Relaxed structures: Fm-3m Mg2Sn(111) on Pm-3m KMgF3(100)

5 cells of Mg2Sn(111) on 6 of KMgF3(100), with [1-21] along [010]; the film is strained by −0.5% and −4.3% in the plane and +1.3% along its normal. The learned potential PET-MAD placed the film on the substrate, for up to three pairs of terminations. DFT then relaxed up to 6 Å on each side of the interface, with the rest of the substrate held and the rest of the film rigid, and the same atoms of each slab alone.

The interface (90 F, 30 K, 90 Mg and 30 Sn atoms), relaxed in r2SCAN+rVV10:
240
Lattice="-7.9 0 0 -3.95 -11.85 0 0 0 56" pbc="T T F"
F -9.879 -9.875 7.251
F -5.929 -9.875 7.251
K -7.901 -7.901 7.326
K -3.951 -7.901 7.326
F -5.929 -5.925 7.251
F -1.979 -5.925 7.251
K -7.901 -3.951 7.326
K -3.951 -3.951 7.326
F -5.929 -1.975 7.251
F -1.979 -1.975 7.251
K -3.951 -0.001 7.326
K -0.001 -0.001 7.326
Mg -9.878 -9.875 9.23
F -7.902 -9.875 9.245
Mg -5.928 -9.875 9.23
F -3.952 -9.875 9.245
F -9.876 -7.9 9.246
F -5.926 -7.9 9.246
F -7.902 -5.925 9.245
Mg -5.928 -5.925 9.23
F -3.952 -5.925 9.245
Mg -1.978 -5.925 9.23
F -5.926 -3.95 9.246
F -1.976 -3.95 9.246
F -7.902 -1.975 9.245
Mg -5.928 -1.975 9.23
F -3.952 -1.975 9.245
Mg -1.978 -1.975 9.23
F -5.926 0 9.246
F -1.976 0 9.246
F -9.877 -9.875 11.223
F -5.927 -9.875 11.223
K -7.903 -7.904 11.234
K -3.953 -7.904 11.234
F -5.927 -5.925 11.223
F -1.977 -5.925 11.223
K -7.903 -3.954 11.234
K -3.953 -3.954 11.234
F -5.927 -1.975 11.223
F -1.977 -1.975 11.223
K -3.953 -0.004 11.234
K -0.003 -0.004 11.234
Mg -9.875 -9.875 13.209
F -7.9 -9.875 13.209
Mg -5.925 -9.875 13.209
F -3.95 -9.875 13.209
F -9.875 -7.9 13.209
F -5.925 -7.9 13.209
F -7.9 -5.925 13.209
Mg -5.925 -5.925 13.209
F -3.95 -5.925 13.209
Mg -1.975 -5.925 13.209
F -5.925 -3.95 13.209
F -1.975 -3.95 13.209
F -7.9 -1.975 13.209
Mg -5.925 -1.975 13.209
F -3.95 -1.975 13.209
Mg -1.975 -1.975 13.209
F -5.925 0 13.209
F -1.975 0 13.209
F -9.875 -9.875 15.183
F -5.925 -9.875 15.183
K -7.9 -7.9 15.183
K -3.95 -7.9 15.183
F -5.925 -5.925 15.183
F -1.975 -5.925 15.183
K -7.9 -3.95 15.183
K -3.95 -3.95 15.183
F -5.925 -1.975 15.183
F -1.975 -1.975 15.183
K -3.95 0 15.183
K 0 0 15.183
Mg -9.875 -9.875 17.159
F -7.9 -9.875 17.159
Mg -5.925 -9.875 17.159
F -3.95 -9.875 17.159
F -9.875 -7.9 17.159
F -5.925 -7.9 17.159
F -7.9 -5.925 17.159
Mg -5.925 -5.925 17.159
F -3.95 -5.925 17.159
Mg -1.975 -5.925 17.159
F -5.925 -3.95 17.159
F -1.975 -3.95 17.159
F -7.9 -1.975 17.159
Mg -5.925 -1.975 17.159
F -3.95 -1.975 17.159
Mg -1.975 -1.975 17.159
F -5.925 0 17.159
F -1.975 0 17.159
F -9.875 -9.875 19.133
F -5.925 -9.875 19.133
K -7.9 -7.9 19.133
K -3.95 -7.9 19.133
F -5.925 -5.925 19.133
F -1.975 -5.925 19.133
K -7.9 -3.95 19.133
K -3.95 -3.95 19.133
F -5.925 -1.975 19.133
F -1.975 -1.975 19.133
K -3.95 0 19.133
K 0 0 19.133
Mg -9.87 -9.874 21.137
F -7.906 -9.879 21.109
Mg -5.929 -9.878 21.114
F -3.942 -9.873 21.145
F -9.873 -7.905 21.129
F -5.924 -7.896 21.13
F -7.892 -5.927 21.147
Mg -5.919 -5.926 21.137
F -3.956 -5.923 21.104
Mg -1.979 -5.922 21.113
F -5.929 -3.946 21.148
F -1.97 -3.95 21.084
Mg -5.92 -1.976 21.144
F -3.966 -1.975 21.091
Mg -1.984 -1.976 21.096
F -5.93 -0.005 21.149
F -1.971 -0.001 21.085
F -7.889 -1.975 21.159
F -2.081 -1.976 23.031
K -7.936 -11.848 23.104
F -5.974 -9.894 23.074
K -7.893 -7.885 23.116
K -3.943 -7.915 23.11
F -2.034 -5.908 23.071
K -3.982 -3.954 23.106
K -7.877 -3.948 23.095
K -7.879 -0.005 23.093
F -9.818 -9.914 23.17
F -5.859 -5.887 23.169
F -5.83 -1.979 23.225
F -2.01 -3.91 24.792
F -2.023 -0.044 24.791
F -5.89 -8.005 24.917
F -9.862 -7.803 24.914
Mg -1.945 -5.835 25.046
F -7.926 -1.966 24.977
Mg -1.95 -1.977 24.974
Mg -5.896 -9.97 25.05
F -3.957 -10.024 25.139
F -7.907 -5.82 25.098
Mg -9.89 -9.728 25.177
Mg -5.945 -6.077 25.177
F -10.036 -11.78 25.349
Mg -5.988 -1.975 25.267
F -7.877 -9.701 25.377
F -3.929 -6.089 25.379
F -6.114 -4.024 25.36
F -3.934 -1.982 25.418
Mg -11.416 -11.478 27.088
Mg -7.455 -4.305 27.114
Mg -7.644 -9.08 27.376
Mg -3.694 -6.713 27.374
Mg -3.702 -1.973 27.475
Sn -6.21 -11.447 28.103
Sn -2.257 -4.345 28.102
Sn -10.259 -9.088 28.207
Sn -6.308 -6.704 28.208
Sn -6.303 -1.965 28.288
Mg -8.911 -11.436 29.241
Mg -4.983 -9.101 29.23
Mg -8.933 -6.693 29.23
Mg -4.958 -4.352 29.242
Mg -1.018 -1.97 29.224
Mg -6.221 -11.449 31.105
Mg -10.187 -9.089 31.142
Mg -6.237 -6.706 31.142
Mg -2.27 -4.346 31.105
Mg -6.239 -1.972 31.173
Sn -8.891 -11.452 32.15
Sn -4.941 -9.082 32.15
Sn -8.891 -6.712 32.15
Sn -4.941 -4.342 32.15
Sn -0.991 -1.972 32.15
Mg -11.545 -11.452 33.153
Mg -7.595 -9.082 33.153
Mg -3.645 -6.712 33.153
Mg -7.595 -4.342 33.153
Mg -3.645 -1.972 33.153
Mg -8.873 -11.452 35.084
Mg -4.923 -9.082 35.084
Mg -8.873 -6.712 35.084
Mg -4.923 -4.342 35.084
Mg -0.973 -1.972 35.084
Sn -11.524 -11.452 36.09
Sn -7.574 -9.082 36.09
Sn -3.624 -6.712 36.09
Sn -7.574 -4.342 36.09
Sn -3.624 -1.972 36.09
Mg -6.279 -11.452 37.092
Mg -10.229 -9.082 37.092
Mg -6.279 -6.712 37.092
Mg -2.329 -4.342 37.092
Mg -6.279 -1.972 37.092
Mg -11.506 -11.452 39.024
Mg -7.556 -9.082 39.024
Mg -3.606 -6.712 39.024
Mg -7.556 -4.342 39.024
Mg -3.606 -1.972 39.024
Sn -6.258 -11.452 40.029
Sn -10.208 -9.082 40.029
Sn -6.258 -6.712 40.029
Sn -2.308 -4.342 40.029
Sn -6.258 -1.972 40.029
Mg -8.912 -11.452 41.031
Mg -4.962 -9.082 41.031
Mg -8.912 -6.712 41.031
Mg -4.962 -4.342 41.031
Mg -1.012 -1.972 41.031
Mg -6.24 -11.452 42.963
Mg -10.19 -9.082 42.963
Mg -6.24 -6.712 42.963
Mg -2.29 -4.342 42.963
Mg -6.24 -1.972 42.963
Sn -8.891 -11.452 43.968
Sn -4.941 -9.082 43.968
Sn -8.891 -6.712 43.968
Sn -4.941 -4.342 43.968
Sn -0.991 -1.972 43.968
Mg -11.549 -11.453 44.995
Mg -7.598 -9.083 44.995
Mg -3.649 -6.713 44.995
Mg -7.598 -4.343 44.995
Mg -3.648 -1.973 44.995
Mg -8.888 -11.454 46.865
Mg -4.938 -9.084 46.865
Mg -8.888 -6.714 46.865
Mg -4.938 -4.344 46.865
Mg -0.988 -1.974 46.865
Sn -11.535 -11.456 47.968
Sn -7.585 -9.086 47.968
Sn -3.635 -6.716 47.968
Sn -7.585 -4.346 47.968
Sn -3.635 -1.976 47.968
Mg -6.292 -11.455 48.7
Mg -10.242 -9.085 48.7
Mg -6.292 -6.715 48.7
Mg -2.342 -4.345 48.7
Mg -6.292 -1.975 48.7

The strained slab of Fm-3m Mg2Sn(111) alone (60 Mg and 30 Sn atoms), relaxed in r2SCAN+rVV10:
90
Lattice="-7.9 0 0 -3.95 -11.85 0 0 0 34.56" pbc="T T F"
Mg -11.5 -11.461 6.635
Mg -7.548 -9.09 6.636
Mg -3.598 -6.72 6.636
Mg -7.548 -4.35 6.635
Mg -3.597 -1.98 6.637
Sn -6.254 -11.461 7.372
Sn -10.205 -9.091 7.371
Sn -6.255 -6.721 7.371
Sn -2.304 -4.351 7.372
Sn -6.255 -1.981 7.371
Mg -8.897 -11.462 8.474
Mg -4.948 -9.093 8.475
Mg -8.898 -6.722 8.474
Mg -4.948 -4.353 8.474
Mg -0.997 -1.982 8.475
Mg -6.235 -11.461 10.342
Mg -10.185 -9.091 10.342
Mg -6.235 -6.721 10.342
Mg -2.285 -4.351 10.342
Mg -6.234 -1.981 10.342
Sn -8.894 -11.46 11.375
Sn -4.944 -9.09 11.375
Sn -8.894 -6.72 11.375
Sn -4.944 -4.35 11.375
Sn -0.994 -1.98 11.375
Mg -11.548 -11.46 12.377
Mg -7.598 -9.09 12.377
Mg -3.648 -6.72 12.377
Mg -7.598 -4.35 12.377
Mg -3.648 -1.98 12.377
Mg -8.876 -11.459 14.309
Mg -4.926 -9.089 14.309
Mg -8.876 -6.719 14.309
Mg -4.926 -4.349 14.309
Mg -0.976 -1.979 14.309
Sn -11.527 -11.46 15.315
Sn -7.577 -9.09 15.315
Sn -3.627 -6.72 15.315
Sn -7.577 -4.35 15.315
Sn -3.627 -1.98 15.315
Mg -6.282 -11.46 16.317
Mg -10.231 -9.09 16.317
Mg -6.282 -6.72 16.317
Mg -2.332 -4.35 16.317
Mg -6.282 -1.98 16.317
Mg -11.509 -11.459 18.249
Mg -7.559 -9.089 18.249
Mg -3.609 -6.719 18.249
Mg -7.559 -4.349 18.249
Mg -3.609 -1.979 18.249
Sn -6.261 -11.46 19.254
Sn -10.21 -9.09 19.254
Sn -6.261 -6.72 19.254
Sn -2.311 -4.35 19.254
Sn -6.261 -1.98 19.254
Mg -8.915 -11.46 20.256
Mg -4.965 -9.09 20.256
Mg -8.915 -6.72 20.256
Mg -4.965 -4.35 20.256
Mg -1.015 -1.98 20.256
Mg -6.242 -11.459 22.188
Mg -10.192 -9.089 22.188
Mg -6.242 -6.719 22.188
Mg -2.292 -4.349 22.188
Mg -6.243 -1.979 22.188
Sn -8.894 -11.46 23.193
Sn -4.944 -9.09 23.193
Sn -8.894 -6.72 23.193
Sn -4.944 -4.35 23.193
Sn -0.994 -1.98 23.193
Mg -11.551 -11.461 24.22
Mg -7.601 -9.091 24.22
Mg -3.651 -6.721 24.22
Mg -7.601 -4.351 24.22
Mg -3.651 -1.981 24.22
Mg -8.891 -11.462 26.09
Mg -4.941 -9.092 26.09
Mg -8.891 -6.722 26.09
Mg -4.941 -4.352 26.09
Mg -0.991 -1.982 26.09
Sn -11.538 -11.463 27.193
Sn -7.588 -9.093 27.193
Sn -3.638 -6.723 27.193
Sn -7.588 -4.353 27.193
Sn -3.638 -1.983 27.193
Mg -6.295 -11.462 27.925
Mg -10.245 -9.092 27.925
Mg -6.295 -6.722 27.925
Mg -2.345 -4.352 27.925
Mg -6.295 -1.982 27.925

The interface (90 F, 30 K, 90 Mg and 30 Sn atoms), relaxed in r2SCAN+rVV10:
240
Lattice="-7.9 0 0 -3.95 -11.85 0 0 0 56" pbc="T T F"
F -7.903 -9.874 7.167
F -3.953 -9.874 7.167
F -9.884 -7.9 7.167
F -5.934 -7.9 7.167
F -7.903 -5.924 7.167
F -3.953 -5.924 7.167
F -5.934 -3.95 7.167
F -1.984 -3.95 7.167
F -7.903 -1.974 7.167
F -3.953 -1.974 7.167
F -5.934 -0.001 7.167
F -1.984 -0.001 7.167
Mg -9.879 -9.874 7.276
Mg -5.929 -9.874 7.276
Mg -5.929 -5.924 7.276
Mg -1.979 -5.924 7.276
Mg -5.929 -1.974 7.276
Mg -1.979 -1.974 7.276
F -9.876 -9.875 9.215
F -5.926 -9.875 9.215
K -7.903 -7.901 9.161
K -3.953 -7.901 9.161
F -5.926 -5.925 9.215
F -1.976 -5.925 9.215
K -7.903 -3.951 9.161
K -3.953 -3.951 9.161
F -5.926 -1.975 9.215
F -1.976 -1.975 9.215
K -3.953 -0.001 9.161
K -0.003 -0.001 9.161
Mg -9.874 -9.874 11.196
F -7.902 -9.876 11.188
Mg -5.924 -9.874 11.196
F -3.952 -9.876 11.188
F -9.879 -7.9 11.189
F -5.929 -7.9 11.189
F -7.902 -5.926 11.188
Mg -5.924 -5.924 11.196
F -3.952 -5.926 11.188
Mg -1.974 -5.924 11.196
F -5.929 -3.949 11.189
F -1.979 -3.949 11.189
F -7.902 -1.976 11.188
Mg -5.924 -1.974 11.196
F -3.952 -1.976 11.188
Mg -1.974 -1.974 11.196
F -5.929 0.001 11.189
F -1.979 0.001 11.189
F -9.875 -9.875 13.177
F -5.925 -9.875 13.177
K -7.9 -7.9 13.177
K -3.95 -7.9 13.177
F -5.925 -5.925 13.177
F -1.975 -5.925 13.177
K -7.9 -3.95 13.177
K -3.95 -3.95 13.177
F -5.925 -1.975 13.177
F -1.975 -1.975 13.177
K -3.95 0 13.177
K 0 0 13.177
Mg -9.875 -9.875 15.152
F -7.9 -9.875 15.152
Mg -5.925 -9.875 15.152
F -3.95 -9.875 15.152
F -9.875 -7.9 15.152
F -5.925 -7.9 15.152
F -7.9 -5.925 15.152
Mg -5.925 -5.925 15.152
F -3.95 -5.925 15.152
Mg -1.975 -5.925 15.152
F -5.925 -3.95 15.152
F -1.975 -3.95 15.152
F -7.9 -1.975 15.152
Mg -5.925 -1.975 15.152
F -3.95 -1.975 15.152
Mg -1.975 -1.975 15.152
F -5.925 0 15.152
F -1.975 0 15.152
F -9.875 -9.875 17.127
F -5.925 -9.875 17.127
K -7.9 -7.9 17.127
K -3.95 -7.9 17.127
F -5.925 -5.925 17.127
F -1.975 -5.925 17.127
K -7.9 -3.95 17.127
K -3.95 -3.95 17.127
F -5.925 -1.975 17.127
F -1.975 -1.975 17.127
K -3.95 0 17.127
K 0 0 17.127
Mg -9.875 -9.875 19.102
F -7.9 -9.875 19.102
Mg -5.925 -9.875 19.102
F -3.95 -9.875 19.102
F -9.875 -7.9 19.102
F -5.925 -7.9 19.102
F -7.9 -5.925 19.102
Mg -5.925 -5.925 19.102
F -3.95 -5.925 19.102
Mg -1.975 -5.925 19.102
F -5.925 -3.95 19.102
F -1.975 -3.95 19.102
F -7.9 -1.975 19.102
Mg -5.925 -1.975 19.102
F -3.95 -1.975 19.102
Mg -1.975 -1.975 19.102
F -5.925 0 19.102
F -1.975 0 19.102
K -11.84 -11.839 21.087
K -7.904 -11.84 21.085
F -9.874 -9.902 21.12
F -5.924 -9.847 21.12
K -7.891 -7.911 21.087
K -3.954 -7.91 21.084
F -9.864 -5.944 21.051
F -5.932 -5.934 21.1
K -7.883 -3.95 21.073
K -3.958 -3.95 21.065
F -5.932 -1.965 21.1
F -1.964 -1.955 21.051
F -1.956 -3.95 22.904
F -9.863 -7.888 22.983
Mg -9.862 -5.906 23.01
F -7.868 -5.929 23.047
F -3.972 -5.913 22.996
F -7.868 -1.971 23.047
F -3.972 -1.986 22.997
Mg -1.962 -1.994 23.01
F -1.963 -0.011 22.983
Mg -5.923 -5.922 23.109
Mg -5.923 -1.977 23.109
F -9.868 -11.822 23.174
F -7.898 -9.878 23.164
Mg -5.922 -9.914 23.155
F -3.948 -9.872 23.163
Mg -9.872 -9.835 23.155
F -5.918 -7.927 23.174
F -5.932 -3.949 23.165
K -3.892 -7.738 24.927
F -2.006 -5.86 24.907
F -2.005 -2.04 24.907
K -3.891 -0.161 24.928
K -7.896 -7.81 24.98
K -3.844 -3.95 24.95
K -7.897 -0.089 24.979
K -7.98 -3.95 25.094
F -5.953 -10.238 25.225
F -9.904 -9.509 25.225
F -5.899 -5.99 25.206
F -5.899 -1.908 25.206
Mg -5.966 -10.754 27.274
Mg -9.917 -8.993 27.273
Mg -5.906 -6.197 27.288
Mg -5.907 -1.7 27.287
Mg -1.938 -3.947 28.013
Sn -8.567 -6.407 28.202
Sn -0.667 -1.485 28.202
Sn -8.561 -11.147 28.276
Sn -4.611 -8.597 28.276
Sn -4.615 -3.948 28.344
Mg -11.234 -11.04 29.336
Mg -7.284 -8.702 29.335
Mg -3.314 -6.366 29.342
Mg -3.314 -1.528 29.342
Mg -7.196 -3.945 29.377
Mg -8.542 -11.062 31.237
Mg -4.592 -8.682 31.238
Mg -8.53 -6.328 31.196
Mg -0.63 -1.566 31.197
Mg -4.577 -3.947 31.269
Sn -11.194 -11.057 32.252
Sn -7.244 -8.687 32.252
Sn -3.294 -6.317 32.252
Sn -7.244 -3.947 32.252
Sn -3.294 -1.577 32.252
Mg -5.948 -11.056 33.255
Mg -9.898 -8.686 33.255
Mg -5.948 -6.316 33.255
Mg -1.998 -3.946 33.255
Mg -5.948 -1.576 33.255
Mg -11.176 -11.056 35.187
Mg -7.226 -8.686 35.187
Mg -3.276 -6.316 35.187
Mg -7.226 -3.946 35.187
Mg -3.276 -1.576 35.187
Sn -5.927 -11.057 36.192
Sn -9.877 -8.687 36.192
Sn -5.927 -6.317 36.192
Sn -1.977 -3.947 36.192
Sn -5.927 -1.577 36.192
Mg -8.581 -11.056 37.194
Mg -4.631 -8.686 37.194
Mg -8.581 -6.316 37.194
Mg -4.631 -3.946 37.194
Mg -0.681 -1.576 37.194
Mg -5.909 -11.056 39.126
Mg -9.859 -8.686 39.126
Mg -5.909 -6.316 39.126
Mg -1.959 -3.946 39.126
Mg -5.909 -1.576 39.126
Sn -8.56 -11.057 40.131
Sn -4.611 -8.687 40.131
Sn -8.56 -6.317 40.131
Sn -4.611 -3.947 40.131
Sn -0.661 -1.577 40.131
Mg -11.215 -11.056 41.133
Mg -7.265 -8.686 41.133
Mg -3.315 -6.316 41.133
Mg -7.265 -3.946 41.133
Mg -3.315 -1.576 41.133
Mg -8.542 -11.056 43.065
Mg -4.592 -8.686 43.065
Mg -8.542 -6.316 43.065
Mg -4.592 -3.946 43.065
Mg -0.642 -1.576 43.065
Sn -11.194 -11.057 44.07
Sn -7.244 -8.687 44.07
Sn -3.294 -6.317 44.07
Sn -7.244 -3.947 44.07
Sn -3.294 -1.577 44.07
Mg -5.951 -11.057 45.097
Mg -9.901 -8.688 45.097
Mg -5.951 -6.317 45.097
Mg -2.001 -3.948 45.097
Mg -5.951 -1.577 45.097
Mg -11.191 -11.058 46.967
Mg -7.241 -8.688 46.967
Mg -3.291 -6.318 46.967
Mg -7.241 -3.948 46.967
Mg -3.291 -1.579 46.967
Sn -5.938 -11.06 48.07
Sn -9.887 -8.69 48.07
Sn -5.938 -6.32 48.07
Sn -1.988 -3.95 48.07
Sn -5.938 -1.58 48.07
Mg -8.595 -11.059 48.802
Mg -4.645 -8.689 48.802
Mg -8.595 -6.319 48.802
Mg -4.645 -3.949 48.802
Mg -0.695 -1.579 48.802
